Relaxed surfaces of Ta2Hf2Zr6O21 (Ima2)

Miller indices refer to the conventional cell with roughly a = 51.3 Å, b = 5.0 Å, c = 5.3 Å. A slab's termination, or an adsorbate's site, needn't be the most stable one. Unless it was free, the lattice is the bulk crystal's, which may come from another functional.

A (100) slab (4 Hf, 42 O, 4 Ta and 12 Zr atoms), relaxed in r2SCAN with the first 42 atoms held:
62
Lattice="4.9763 0 0 0 5.303 0 0 0 40.6779" pbc="T T F"
O 4.13 0.659 11.881
O 3.335 3.311 11.881
Zr 0.1 2.467 12.498
Zr 2.388 5.119 12.498
O 1.451 1.227 13.801
O 1.038 3.878 13.801
O 4.099 1.962 14.377
O 3.366 4.614 14.377
Zr 0.073 0.172 15.063
Zr 2.415 2.823 15.063
O 1.452 1.431 16.387
O 1.036 4.082 16.387
O 4.029 0.767 16.88
O 3.436 3.418 16.88
Hf 0.084 2.458 17.602
Hf 2.404 5.109 17.602
O 1.124 0.944 18.871
O 1.364 3.595 18.871
O 3.849 2.041 19.412
O 3.615 4.692 19.412
Ta 0 0.38 20.339
Ta 2.488 3.032 20.339
O 1.127 2.041 21.266
O 1.361 4.692 21.266
O 3.852 0.944 21.807
O 3.613 3.595 21.807
Hf 4.892 2.458 23.076
Hf 2.572 5.109 23.076
O 0.947 0.767 23.798
O 1.541 3.418 23.798
O 3.525 1.431 24.291
O 3.94 4.082 24.291
Zr 4.903 0.172 25.615
Zr 2.561 2.823 25.615
O 0.878 1.962 26.301
O 1.611 4.614 26.301
O 3.526 1.227 26.877
O 3.939 3.878 26.877
Zr 4.876 2.467 28.18
Zr 2.589 5.119 28.18
O 0.846 0.659 28.797
O 1.642 3.311 28.797
O 3.011 0.242 6.366
Ta 2.605 0.263 8.037
O 1.24 1.545 8.632
O 1.258 4.266 8.642
O 3.704 1.532 9.17
O 3.668 4.296 9.208
Zr 0.143 0.243 9.94
Zr 2.294 2.894 9.864
O 1.475 1.383 11.202
O 1.009 4.019 11.201
O 3.502 1.383 29.476
O 3.967 4.019 29.477
Zr 4.834 0.243 30.737
Zr 2.683 2.894 30.814
O 1.273 1.532 31.508
O 1.309 4.296 31.469
O 3.737 1.545 32.046
O 3.719 4.266 32.036
Ta 2.371 0.263 32.64
O 1.966 0.242 34.312

A (100) slab (4 Hf, 42 O, 4 Ta and 12 Zr atoms), relaxed in r2SCAN with the first 40 atoms held:
62
Lattice="4.9763 0 0 0 5.303 0 0 0 39.8206" pbc="T T F"
O 1.476 1.387 12.392
O 1.012 4.039 12.392
O 4.13 0.659 13.046
O 3.335 3.311 13.046
Zr 0.1 2.467 13.662
Zr 2.388 5.119 13.662
O 1.451 1.227 14.966
O 1.038 3.878 14.966
O 4.099 1.962 15.541
O 3.366 4.614 15.541
Zr 0.073 0.172 16.228
Zr 2.415 2.823 16.228
O 1.452 1.431 17.552
O 1.036 4.082 17.552
O 4.029 0.767 18.045
O 3.436 3.418 18.045
Hf 0.084 2.458 18.767
Hf 2.404 5.109 18.767
O 1.124 0.944 20.036
O 1.364 3.595 20.036
O 3.849 2.041 20.577
O 3.615 4.692 20.577
Ta 0 0.38 21.504
Ta 2.488 3.032 21.504
O 1.127 2.041 22.431
O 1.361 4.692 22.431
O 3.852 0.944 22.972
O 3.613 3.595 22.972
Hf 4.892 2.458 24.241
Hf 2.572 5.109 24.241
O 0.947 0.767 24.963
O 1.541 3.418 24.963
O 3.525 1.431 25.456
O 3.94 4.082 25.456
Zr 4.903 0.172 26.78
Zr 2.561 2.823 26.78
O 0.878 1.962 27.466
O 1.611 4.614 27.466
O 3.526 1.227 28.042
O 3.939 3.878 28.042
O 1.21 0.878 7.485
O 1.278 3.529 7.485
O 3.799 0.867 8.21
O 3.665 3.519 8.21
Ta 0.173 2.324 8.527
Ta 2.315 4.976 8.527
O 1.476 1.233 9.833
O 1.012 3.885 9.833
O 4.213 2.04 10.554
O 3.252 4.692 10.554
Zr 0.064 0.159 11.106
Zr 2.424 2.81 11.106
Zr 4.815 2.431 29.321
Zr 2.65 5.082 29.321
O 0.855 0.623 29.887
O 1.633 3.274 29.887
O 3.498 1.296 30.69
O 3.966 3.947 30.69
Zr 0.145 0.138 31.75
Zr 2.343 2.789 31.75
O 0.726 1.892 32.435
O 1.763 4.544 32.435

A (101) slab (8 Hf, 84 O, 8 Ta and 24 Zr atoms), relaxed in r2SCAN with the first 58 atoms held:
124
Lattice="4.9763 0 0 2.4882 25.8144 0 0 0 27.54" pbc="T T F"
Zr 2.547 11.146 11.439
O 3.94 22.575 11.523
O 1.127 1.676 11.628
O 1.703 13.647 11.582
O 3.939 19.982 11.586
O 6.338 25.647 11.819
Hf 4.892 3.519 11.858
Zr 2.561 6.083 11.96
O 3.965 17.438 12.009
O 1.642 9.298 12.118
O 3.992 14.874 12.127
O 6.587 20.63 12.258
O 3.992 12.557 12.367
Hf 2.572 23.889 12.42
Ta 2.488 0.856 12.709
O 1.541 4.336 12.739
O 3.965 10.023 12.775
O 3.939 7.447 12.88
O 1.816 15.816 12.904
Zr 2.589 18.813 12.953
Zr 4.903 21.401 13.044
O 3.613 2.374 13.119
O 3.94 4.895 13.348
O 1.816 11.793 13.319
Ta 2.546 13.833 13.386
O 5.924 23.27 13.449
O 3.852 25.268 13.421
Zr 4.917 16.338 13.569
O 1.611 6.949 13.67
O 5.823 18.286 13.856
Zr 2.589 8.87 13.98
Zr 4.917 11.419 14.077
O 5.762 13.919 14.22
O 3.526 20.254 14.223
O 3.525 22.848 14.16
O 1.361 1.949 14.266
O 3.615 0.105 14.456
Hf 2.572 3.792 14.495
Zr 4.903 6.355 14.598
O 3.5 17.71 14.647
O 5.823 9.57 14.756
O 3.472 15.147 14.765
O 5.854 20.902 14.895
O 3.472 12.829 15.004
Hf 4.892 24.162 15.057
Ta 4.976 1.128 15.347
O 0.947 4.609 15.376
O 3.5 10.295 15.412
O 3.526 7.719 15.517
O 5.649 16.089 15.541
Zr 4.876 19.085 15.591
Zr 2.561 21.674 15.682
O 3.852 2.646 15.757
O 3.525 5.167 15.986
O 5.649 12.066 15.957
Ta 4.919 14.106 16.024
O 6.517 23.542 16.087
O 3.613 25.541 16.058
O 3.971 9.149 7.666
O 1.539 10.29 7.691
O 1.156 6.781 8.181
O 3.553 4.44 8.266
Zr 2.289 8.538 8.47
Zr 4.874 10.626 8.65
O 1.176 1.481 8.895
O 3.795 22.276 9.017
O 6.228 25.208 9.108
Zr 4.834 5.835 9.264
Hf 2.53 3.271 9.368
O 3.812 12.741 9.504
O 3.604 17.218 9.555
O 6.167 20.002 9.582
O 5.806 9.103 9.719
Hf 4.874 23.647 9.864
Ta 4.945 0.564 9.952
O 0.873 4.105 10.035
O 5.709 15.194 10
O 3.464 7.188 10.107
O 3.47 9.874 10.166
Zr 2.547 21.196 10.326
O 3.805 2.066 10.407
O 5.847 11.705 10.389
Zr 4.88 18.482 10.388
Ta 4.963 13.54 10.736
O 3.609 24.961 10.712
O 3.447 4.543 10.847
O 6.49 22.929 10.778
Zr 2.492 16.04 10.859
O 0.828 6.596 11.063
Zr 4.807 8.588 11.333
O 6.522 17.816 11.255
Zr 2.543 16.581 16.187
O 0.919 7.36 16.297
O 6.556 18.488 16.579
Zr 4.903 9.114 16.667
Zr 2.429 11.727 16.67
O 3.938 20.588 16.751
O 1.072 2.284 16.883
O 1.621 14.027 16.981
O 3.901 23.185 16.988
O 3.881 0.324 17.083
Hf 4.955 4.041 17.124
Zr 2.552 6.693 17.151
O 4.09 15.493 17.201
O 1.482 10.106 17.471
O 3.927 18.063 17.461
O 6.543 21.046 17.528
O 3.84 13.012 17.647
Hf 2.512 24.523 17.741
Ta 2.477 1.394 17.809
O 1.226 5.199 18.007
O 3.728 7.975 18.009
O 1.865 16.141 18.218
Zr 2.6 19.467 18.321
Zr 4.963 21.944 18.264
O 3.491 2.777 18.465
O 1.442 0.155 18.734
Ta 2.879 14.437 18.714
Zr 5.118 16.911 18.72
O 6.262 23.514 18.841
O 3.818 20.808 19.344
O 6.194 18.55 19.374
O 1.894 13.528 19.818
O 4.073 15.61 19.761

A (411) slab (12 Hf, 126 O, 12 Ta and 36 Zr atoms), relaxed in r2SCAN with the first 79 atoms held:
186
Lattice="7.2723 0 0 3.1744 26.6838 0 0 0 27.008" pbc="T T F"
O 3.786 0.027 11.298
O 7.758 24.202 11.371
O 7.414 2.011 11.599
O 4.927 7.197 11.629
Zr 3.812 19.615 11.607
O 7.148 12.947 11.678
O 3.538 16.28 11.708
Zr 7.347 19.586 11.71
Hf 2.081 1.206 11.792
O 5.898 4.559 11.786
O 2.253 7.816 11.844
O 5.673 20.929 11.829
Hf 5.602 1.173 11.91
O 4.715 13.775 11.9
O 8.48 21.427 11.88
O 4.122 25.985 11.875
O 9.304 18.781 12.035
Zr 7.67 8.968 12.381
O 2.165 10.314 12.425
Zr 5.504 16.725 12.402
O 5.094 23.345 12.413
O 3.917 2.262 12.524
Zr 3.953 8.944 12.464
O 7.273 15.391 12.451
Zr 9.003 16.685 12.543
O 7.405 6.861 12.817
O 4.822 11.417 12.806
O 1.061 4.211 13.018
O 7.174 17.902 13.028
O 3.769 4.789 13.092
O 2.165 12.556 13.059
Zr 2.099 6.12 13.175
O 3.547 21.051 13.209
Ta 3.913 24.639 13.231
Ta 7.549 24.639 13.231
O 8.73 26.17 13.212
Zr 5.597 6.08 13.316
O 5.866 9.163 13.348
O 4.466 18.433 13.267
O 9.532 23.662 13.281
Zr 7.67 13.727 13.726
O 1.669 1.4 13.761
Zr 3.953 13.703 13.809
Hf 5.486 21.635 13.796
O 5.895 25.445 13.785
O 3.868 7.23 13.916
O 7.383 11.106 13.909
O 2.253 14.989 13.871
O 7.322 20.353 13.866
Hf 9.007 21.602 13.914
O 6.135 1.85 13.979
O 4.927 15.629 14.012
O 7.191 22.899 13.992
O 1.31 8.896 14.292
O 5.866 13.054 14.448
Zr 4.273 3.086 14.477
O 5.985 4.377 14.549
O 3.743 9.718 14.536
Ta 2.01 10.935 14.511
O 2.118 17.491 14.484
Zr 0.537 3.056 14.58
Ta 5.567 10.912 14.592
O 3.555 25.724 14.79
O 4.353 23.215 14.863
O 4.009 1.024 15.091
O 1.522 6.21 15.121
Zr 7.679 18.629 15.099
O 3.743 11.96 15.17
O 7.405 15.293 15.2
Zr 3.942 18.599 15.202
Hf 5.948 0.219 15.284
O 2.493 3.572 15.278
O 6.12 6.829 15.336
O 9.54 19.942 15.321
Hf 2.197 0.186 15.402
O 8.582 12.788 15.392
O 5.075 20.44 15.372
O 7.989 24.998 15.367
O 5.898 17.794 15.527
O 9.046 19.269 7.449
O 5.466 19.461 7.983
O 1.168 8.251 8.232
O 7.085 17.15 8.186
Zr 7.402 20.284 8.203
Zr 3.483 20.452 8.315
O 9.038 21.656 8.336
O 5.645 8.501 8.426
O 4.66 22.034 8.356
O 3.563 16.337 8.703
Zr 8.997 17.529 8.844
O 5.59 11.041 8.926
O 8.199 24.315 8.891
Zr 3.97 9.719 9.002
Zr 7.287 9.662 9.037
Zr 5.281 17.547 9.044
O 4.431 5.182 9.428
O 3.527 7.793 9.42
O 8.135 12.769 9.376
O 1.922 0.043 9.468
O 7.326 5.643 9.591
O 2.015 10.401 9.57
O 5.618 13.574 9.65
O 3.411 18.796 9.553
Zr 5.471 6.807 9.722
O 6.93 21.763 9.671
Zr 1.649 7.063 9.84
O 7.914 19.239 9.763
O 5.561 24.378 9.82
Ta 7.131 25.407 9.895
Ta 3.702 25.629 10.031
O 9.286 26.398 10.149
Hf 8.809 22.55 10.153
O 5.12 2.363 10.349
O 3.564 12.245 10.327
Zr 3.899 14.65 10.29
O 3.366 21.236 10.343
Hf 5.088 22.429 10.286
O 3.239 23.789 10.305
Zr 7.345 14.553 10.373
O 5.703 15.992 10.379
O 8.417 16.537 10.432
O 7.273 8.171 10.478
O 2.226 2.816 10.61
O 4.638 9.918 10.832
Zr 4.036 3.932 10.944
Ta 5.443 11.917 10.907
Ta 1.683 11.986 10.876
O 5.575 18.506 10.918
Zr 0.49 4.088 10.994
O 2.143 5.361 11.049
O 7.168 10.674 10.997
O 2.044 14.143 10.956
O 9.083 22.391 15.832
O 6.084 9.363 15.877
O 3.836 14.374 15.998
Zr 5.501 15.677 16.003
Zr 2.009 15.878 16.05
O 0.467 1.249 16.076
Zr 7.82 8.009 16.05
Zr 4.262 8.124 16.13
O 1.258 10.373 16.187
O 3.819 16.915 16.383
O 6.02 11.618 16.49
O 4.845 3.309 16.583
O 7.592 3.746 16.578
Zr 5.994 5.217 16.558
O 5.486 25.282 16.65
O 8.316 17.525 16.678
Zr 2.107 5.125 16.759
O 4.029 5.899 16.781
O 6.193 22.711 16.808
O 2.4 8.138 16.949
Ta 7.909 23.567 16.913
Ta 4.215 23.771 16.895
O 7.41 20.091 17.005
O 5.471 0.584 17.225
O 3.855 10.141 17.168
Zr 4.335 12.668 17.173
Hf 5.491 20.704 17.23
Hf 9.387 20.768 17.191
Zr 7.808 13.069 17.281
O 9.835 24.705 17.298
O 2.65 0.988 17.419
O 7.665 6.104 17.397
O 5.929 14.091 17.436
O 3.844 19.57 17.471
O 3.878 22.026 17.547
O 8.773 14.694 17.614
Ta 1.989 10.186 17.839
Zr 0.745 2.184 17.946
O 5.236 8.26 17.925
Ta 5.959 10.107 17.901
O 2.493 12.125 17.913
Zr 4.292 2.236 18.136
O 7.683 8.95 18.086
O 8.508 22.326 18.211
O 2.433 3.401 18.3
O 7.545 24.84 18.381
O 7.644 11.266 18.495
Hf 5.749 25.965 18.596
O 4.772 24.24 18.716
Hf 9.102 26.181 18.718
O 6.225 2.544 18.822
O 5.086 11.44 18.868
O 0.62 0.199 18.96
O 4.24 0.414 19.495

A (501) slab (12 Hf, 126 O, 12 Ta and 36 Zr atoms), relaxed in r2SCAN with the first 76 atoms held:
186
Lattice="4.9763 0 0 2.4882 28.8984 0 0 0 29.1956" pbc="T T F"
O 1.361 5.409 11.913
O 5.854 11.064 11.889
O 1.642 13.9 11.943
O 1.364 2.778 12.037
O 0.947 8.291 11.976
O 1.816 16.662 12.15
O 5.762 18.969 12.212
O 3.525 9.033 12.339
O 3.965 14.815 12.289
O 3.472 20.311 12.272
O 3.939 26.084 12.259
O 6.618 24.118 12.635
O 6.587 26.933 12.648
O 5.649 21.472 12.65
O 3.436 0.928 12.793
O 3.615 3.762 12.763
O 3.852 6.603 13.046
Zr 2.561 10.849 12.969
Zr 4.917 16.589 12.992
Zr 2.547 22.2 13.079
Zr 4.903 27.939 13.098
Ta 4.976 5.04 13.219
O 3.939 12.454 13.328
O 3.472 18.241 13.34
O 1.036 0.794 13.609
O 3.965 23.871 13.582
Hf 4.892 8.425 13.81
Zr 2.589 14.181 13.832
Ta 4.919 19.801 13.823
Hf 2.404 2.345 13.965
Zr 2.589 25.496 13.958
O 1.611 12.28 14.245
O 1.127 6.625 14.269
O 1.541 9.507 14.332
O 5.823 15.116 14.299
O 1.124 3.994 14.393
O 5.649 17.878 14.506
O 3.5 16.031 14.645
O 6.679 20.186 14.568
O 3.992 21.528 14.628
O 3.526 27.301 14.615
O 3.94 10.25 14.695
O 6.792 22.688 15.006
O 5.823 25.335 14.991
O 5.854 28.15 15.004
O 4.029 2.144 15.149
O 3.849 4.978 15.119
Zr 4.903 12.065 15.325
Zr 2.547 17.806 15.348
O 3.613 7.819 15.402
Zr 4.917 23.416 15.435
Zr 0.073 0.257 15.454
Ta 2.488 6.257 15.575
O 3.526 13.671 15.684
O 3.992 19.458 15.696
O 3.5 25.088 15.938
O 1.452 2.011 15.965
Hf 2.572 9.642 16.166
Zr 4.876 15.398 16.188
Ta 2.546 21.018 16.179
Hf 5.06 3.562 16.321
Zr 4.876 26.712 16.314
O 1.361 7.842 16.625
O 5.854 13.496 16.601
O 1.364 5.211 16.749
O 0.947 10.724 16.688
O 1.642 16.333 16.655
O 1.816 19.094 16.862
O 5.762 21.402 16.924
O 3.965 17.248 17.001
O 3.472 22.744 16.984
O 3.939 28.517 16.971
O 3.525 11.466 17.051
O 6.618 26.551 17.347
O 4.099 0.468 17.36
O 5.649 23.904 17.363
O 4.082 7.082 7.618
O 3.353 12.844 7.579
O 5.534 15.958 7.555
O 3.528 1.411 7.916
O 5.62 18.659 7.888
O 6.517 21.546 7.891
O 6.446 24.388 7.862
O 5.882 27.424 7.941
O 4.334 4.281 7.963
Zr 4.638 14.29 8.328
Zr 2.845 8.454 8.436
Zr 2.297 19.896 8.436
Zr 5.126 25.677 8.473
O 3.918 10.077 8.629
Ta 4.682 2.582 8.668
O 3.422 15.938 8.779
O 3.782 21.502 8.941
Hf 4.867 5.993 9.032
Ta 5.086 17.182 8.955
O 3.659 27.324 9.046
Zr 2.621 11.863 9.109
Zr 2.37 23.015 9.096
Hf 5.048 28.776 9.103
O 1.132 1.502 9.322
O 1.519 9.818 9.3
O 5.722 12.58 9.378
O 1.27 4.197 9.51
O 1.596 7.013 9.483
O 3.846 19.081 9.832
O 3.604 24.813 9.75
O 5.625 15.187 9.941
O 1.728 17.55 9.92
O 3.427 13.624 9.997
O 3.939 7.893 10.074
O 6.628 20.151 10.284
O 5.809 22.846 10.32
O 5.95 25.709 10.304
O 3.814 2.607 10.38
O 6.524 28.644 10.43
O 3.65 5.414 10.624
Zr 4.929 9.786 10.563
Zr 2.552 15.487 10.639
Zr 4.749 20.966 10.659
Zr 2.686 26.7 10.691
Ta 2.415 3.921 10.907
O 3.5 11.265 10.97
O 4.045 17.067 11.071
O 3.463 22.681 11.26
O 3.946 28.543 11.317
Zr 4.898 13.088 11.438
Ta 2.567 18.545 11.448
Hf 2.567 7.259 11.483
Hf 5.064 1.065 11.618
Zr 4.862 24.201 11.579
O 3.634 6.182 17.523
O 3.485 3.345 17.573
Zr 2.586 13.349 17.643
Zr 2.428 1.445 17.74
O 3.846 9.047 17.738
Zr 4.913 19.058 17.681
Zr 2.52 24.547 17.761
Ta 4.937 7.535 17.912
O 3.936 14.852 17.98
O 3.488 20.654 18.008
O 1.052 3.193 18.288
O 3.945 26.31 18.323
Hf 4.812 10.879 18.538
Ta 4.923 22.201 18.512
Zr 2.71 16.601 18.589
Hf 2.43 4.724 18.717
Zr 2.534 27.838 18.705
O 1.621 14.738 18.91
O 1.166 6.398 19.022
O 1.11 9.02 19.031
O 1.514 11.865 19.024
O 5.924 17.603 18.994
O 1.011 0.806 19.211
O 5.699 20.359 19.16
O 6.694 22.671 19.222
O 4.025 23.982 19.186
O 3.921 12.698 19.576
O 3.563 18.586 19.568
O 3.283 1.738 19.832
O 3.926 7.436 19.94
O 5.909 27.809 19.945
O 6.705 25.065 19.972
Zr 5.072 2.721 20.098
O 3.937 4.566 20.084
O 3.729 10.139 20.117
Zr 4.815 25.792 20.145
Zr 5.161 14.55 20.225
Zr 2.384 20.314 20.216
O 3.721 16.047 20.275
O 4.003 21.847 20.289
Ta 2.349 8.75 20.432
O 1.399 4.393 20.582
Hf 5.258 6.056 20.748
Hf 2.415 11.892 20.749
O 3.541 27.519 20.663
Zr 2.091 0.307 20.844
Zr 5.134 17.679 20.811
Ta 2.797 23.376 20.792
O 1.171 13.179 21.437
O 5.958 16.016 21.361
O 6.46 19.07 21.447
O 1.593 7.361 21.537
O 1.733 10.119 21.541
O 0.849 1.703 21.626
O 3.971 24.69 21.615
O 2.025 22.049 21.756
